Relaxed crystal structures

RuSe2 (Pa-3), relaxed in r2SCAN+rVV10:
{"group": "Pa-3", "cell": {"a": 5.951}, "sites": [["Ru", "4a", 0, 0, 0], ["Se", "8c", 0.3801, 0.3801, 0.3801]]}

OsS2 (Pa-3), relaxed in r2SCAN+rVV10:
{"group": "Pa-3", "cell": {"a": 5.625}, "sites": [["Os", "4a", 0, 0, 0], ["S", "8c", 0.3849, 0.3849, 0.3849]]}

RuS2 (Pa-3), relaxed in r2SCAN+rVV10:
{"group": "Pa-3", "cell": {"a": 5.617}, "sites": [["Ru", "4a", 0, 0, 0], ["S", "8c", 0.3877, 0.3877, 0.3877]]}
